Relaxed structures: Fm-3m TiN(100) on I4/mcm Ta2B(001)

4 cells of TiN(100) on 1 of Ta2B(001), with [01-1] along [010]; the film is strained by −3.6% and −3.6% in the plane and +1.4% along its normal. The learned potential PET-MAD placed the film on the substrate, for up to three pairs of terminations. DFT then relaxed up to 6 Å on each side of the interface, with the rest of the substrate held and the rest of the film rigid, and the same atoms of each slab alone.

The interface (10 B, 24 N, 20 Ta and 24 Ti atoms), relaxed in r2SCAN+rVV10:
78
Lattice="5.7682 0 0 0 5.7682 0 0 0 38.4" pbc="T T F"
B 0.002 0.001 7.5
B 2.888 2.881 7.497
Ta 1.908 0.979 8.135
Ta 4.792 1.908 8.134
Ta 0.984 3.866 8.131
Ta 3.866 4.789 8.131
B 2.887 2.885 9.328
B 0.002 5.767 9.329
Ta 3.855 0.969 10.574
Ta 0.97 1.915 10.574
Ta 4.799 3.854 10.574
Ta 1.915 4.799 10.573
B 2.885 2.883 11.824
B 0.002 5.767 11.825
Ta 1.93 0.953 12.993
Ta 4.816 1.928 12.994
Ta 0.954 3.839 12.994
Ta 3.841 4.815 12.994
B 0.001 0 14.244
B 2.885 2.884 14.214
Ta 3.835 0.957 15.421
Ta 0.959 1.934 15.421
Ta 4.812 3.834 15.421
Ta 1.935 4.81 15.421
B 0.001 -0.001 16.59
B 2.885 2.884 16.625
Ta 1.791 1.085 17.864
Ta 4.684 1.789 17.864
Ta 1.087 3.978 17.864
Ta 3.979 4.682 17.864
N 1.472 1.412 20.096
N 4.356 1.471 20.096
N 1.413 4.296 20.096
N 4.297 4.354 20.096
Ti 0 2.883 20.163
Ti 2.885 2.883 20.156
Ti 0 5.767 20.162
Ti 2.884 5.767 20.163
Ti 1.45 1.434 22.243
Ti 4.334 1.448 22.243
Ti 1.435 4.318 22.243
Ti 4.319 4.332 22.243
N 0 2.883 22.279
N 2.884 2.883 22.262
N 0 5.767 22.264
N 2.884 5.767 22.279
N 1.443 1.441 24.415
N 4.327 1.442 24.415
Ti 0 2.883 24.427
Ti 2.885 2.883 24.419
N 1.442 4.325 24.415
N 4.326 4.325 24.415
Ti 0 5.767 24.417
Ti 2.885 5.767 24.427
Ti 1.442 1.441 26.587
Ti 4.326 1.441 26.587
N 0.001 2.882 26.557
N 2.885 2.882 26.557
Ti 1.442 4.325 26.587
Ti 4.326 4.325 26.587
N 0.001 5.766 26.557
N 2.885 5.766 26.557
N 1.441 1.439 28.712
N 4.325 1.439 28.712
Ti 2.881 2.882 28.69
Ti 5.766 2.882 28.69
N 1.441 4.324 28.712
N 4.325 4.324 28.712
Ti 2.881 5.766 28.69
Ti 5.766 5.766 28.69
Ti 1.442 1.439 30.728
Ti 4.326 1.439 30.728
Ti 1.442 4.324 30.728
Ti 4.326 4.324 30.728
N 0 2.883 30.952
N 2.884 2.883 30.952
N 0 5.767 30.952
N 2.884 5.767 30.952

The strained slab of Fm-3m TiN(100) alone (24 N and 24 Ti atoms), relaxed in r2SCAN+rVV10:
48
Lattice="5.7682 0 0 0 5.7682 0 0 0 24" pbc="T T F"
N 1.441 1.437 6.565
N 4.325 1.437 6.565
N 1.441 4.321 6.565
N 4.325 4.321 6.565
Ti 2.883 2.879 6.768
Ti 5.768 2.879 6.768
Ti 2.884 5.763 6.768
Ti 5.768 5.763 6.768
Ti 1.442 1.437 8.812
Ti 4.326 1.437 8.812
N 2.884 2.88 8.764
N 5.768 2.879 8.764
Ti 1.441 4.321 8.813
Ti 4.326 4.322 8.813
N -0.001 5.764 8.764
N 2.884 5.763 8.764
Ti 0 2.88 10.875
Ti 2.884 2.88 10.875
Ti 0 5.764 10.875
Ti 2.884 5.763 10.875
N 1.442 1.437 10.953
N 4.326 1.437 10.953
N 1.442 4.322 10.953
N 4.326 4.322 10.953
Ti 1.441 1.438 13.088
Ti 4.325 1.438 13.088
N 0 2.879 13.058
N 2.884 2.879 13.058
Ti 1.441 4.322 13.088
Ti 4.325 4.322 13.088
N 0 5.763 13.058
N 2.884 5.763 13.058
N 1.44 1.436 15.212
N 4.324 1.436 15.212
Ti 2.881 2.878 15.191
Ti 5.765 2.878 15.191
N 1.44 4.32 15.212
N 4.324 4.32 15.212
Ti 2.881 5.762 15.191
Ti 5.765 5.762 15.191
Ti 1.441 1.436 17.229
Ti 4.325 1.436 17.229
Ti 1.441 4.32 17.229
Ti 4.325 4.32 17.229
N 2.883 2.88 17.453
N 5.767 2.88 17.453
N 2.883 5.764 17.453
N 5.767 5.764 17.453

The interface (10 B, 24 N, 20 Ta and 24 Ti atoms), relaxed in r2SCAN+rVV10:
78
Lattice="5.7682 0 0 0 5.7682 0 0 0 38.4" pbc="T T F"
B 2.886 2.882 7.44
Ta 1.904 0.962 8.076
Ta 4.807 1.903 8.074
Ta 0.965 3.869 8.075
Ta 3.872 4.804 8.072
B 2.889 2.885 9.222
B 0.002 5.767 9.33
Ta 3.853 0.982 10.489
Ta 0.986 1.918 10.491
Ta 4.785 3.852 10.491
Ta 1.918 4.785 10.49
B 0.002 5.767 11.677
B 2.885 2.883 11.787
Ta 1.922 0.962 12.932
Ta 4.806 1.922 12.932
Ta 0.962 3.846 12.932
Ta 3.846 4.806 12.932
B 2.884 2.884 14.079
B 0 0 14.272
Ta 3.834 0.961 15.348
Ta 0.961 1.934 15.348
Ta 4.807 3.834 15.348
Ta 1.934 4.807 15.348
B 0 0 16.387
B 2.884 2.884 16.459
Ta 1.795 1.022 17.826
Ta 4.745 1.795 17.826
Ta 1.022 3.973 17.827
Ta 3.972 4.745 17.826
B 2.883 2.884 18.114
N 1.462 1.409 20.247
N 4.357 1.463 20.247
Ti 2.883 2.883 20.155
N 1.408 4.304 20.247
N 4.303 4.358 20.247
Ti 5.767 5.767 20.233
Ti 5.767 2.883 20.26
Ti 2.883 5.767 20.26
Ti 1.448 1.436 22.413
Ti 4.329 1.449 22.413
N 2.883 2.883 22.386
N 5.767 2.883 22.378
Ti 1.436 4.318 22.413
Ti 4.317 4.33 22.413
N 2.883 5.767 22.378
N 5.767 5.767 22.368
Ti 2.882 2.883 24.536
Ti 5.766 2.883 24.516
Ti 2.882 5.767 24.516
Ti 5.766 5.767 24.518
N 1.44 1.441 24.562
N 4.324 1.44 24.562
N 1.441 4.325 24.562
N 4.325 4.324 24.562
Ti 1.441 1.442 26.715
Ti 4.325 1.442 26.715
N 2.883 2.882 26.686
N 5.768 2.882 26.686
Ti 1.441 4.326 26.715
Ti 4.325 4.326 26.715
N 2.883 5.766 26.686
N 5.768 5.766 26.686
N 1.44 1.44 28.84
N 4.324 1.44 28.84
Ti 2.88 2.882 28.819
Ti 5.764 2.882 28.819
N 1.44 4.324 28.84
N 4.324 4.324 28.84
Ti 2.88 5.766 28.819
Ti 5.764 5.766 28.819
Ti 1.44 1.44 30.856
Ti 4.324 1.44 30.856
Ti 1.44 4.324 30.856
Ti 4.324 4.324 30.856
N 2.882 2.883 31.08
N 5.767 2.883 31.08
N 2.882 5.767 31.08
N 5.767 5.767 31.08

The interface (10 B, 24 N, 20 Ta and 24 Ti atoms), relaxed in r2SCAN+rVV10:
78
Lattice="5.7682 0 0 0 5.7682 0 0 0 38.4" pbc="T T F"
Ta 3.847 0.958 7.662
Ta 0.962 1.921 7.661
Ta 4.809 3.846 7.664
Ta 1.923 4.812 7.661
B 2.885 2.882 8.799
B 0.003 5.767 8.802
Ta 1.903 0.982 10.036
Ta 4.787 1.903 10.036
Ta 0.983 3.865 10.036
Ta 3.867 4.787 10.036
B 2.885 2.883 11.271
B 0.001 5.767 11.27
Ta 3.846 0.962 12.474
Ta 0.962 1.922 12.474
Ta 4.806 3.846 12.474
Ta 1.922 4.806 12.474
B 2.884 2.884 13.671
B 0 5.768 13.673
Ta 1.92 0.963 14.896
Ta 4.804 1.92 14.896
Ta 0.963 3.846 14.895
Ta 3.847 4.803 14.896
B 2.883 2.883 16.054
B 5.767 5.767 16.053
Ta 3.873 0.989 17.386
Ta 0.989 1.892 17.386
Ta 4.776 3.873 17.386
Ta 1.892 4.776 17.385
B 2.882 2.882 17.765
B 5.767 5.766 17.764
Ti 2.88 2.881 19.82
Ti 5.764 5.765 19.819
N 4.301 1.417 20.057
N 1.416 1.461 20.056
Ti 5.764 2.881 20.093
N 1.46 4.345 20.058
N 4.344 4.301 20.057
Ti 2.88 5.765 20.093
Ti 1.433 1.443 22.214
Ti 4.317 1.434 22.215
N 2.88 2.88 22.167
N 5.764 2.88 22.174
Ti 1.442 4.327 22.215
Ti 4.327 4.318 22.215
N 2.88 5.764 22.174
N 5.764 5.764 22.167
Ti 2.879 2.88 24.331
Ti 5.764 2.88 24.285
Ti 2.88 5.764 24.285
Ti 5.764 5.764 24.33
N 1.438 1.437 24.37
N 4.322 1.439 24.37
N 1.437 4.322 24.37
N 4.321 4.323 24.37
Ti 1.438 1.439 26.517
Ti 4.322 1.439 26.517
N 2.881 2.88 26.487
N 5.765 2.88 26.487
Ti 1.438 4.323 26.517
Ti 4.322 4.323 26.517
N 2.881 5.764 26.487
N 5.765 5.764 26.487
N 1.437 1.437 28.641
N 4.321 1.437 28.641
Ti 2.877 2.879 28.62
Ti 5.761 2.879 28.62
N 1.437 4.321 28.641
N 4.321 4.321 28.641
Ti 2.877 5.763 28.62
Ti 5.761 5.763 28.62
Ti 1.437 1.437 30.658
Ti 4.321 1.437 30.658
Ti 1.437 4.321 30.658
Ti 4.321 4.321 30.658
N 2.88 2.881 30.882
N 5.764 2.881 30.882
N 2.88 5.765 30.882
N 5.764 5.765 30.882
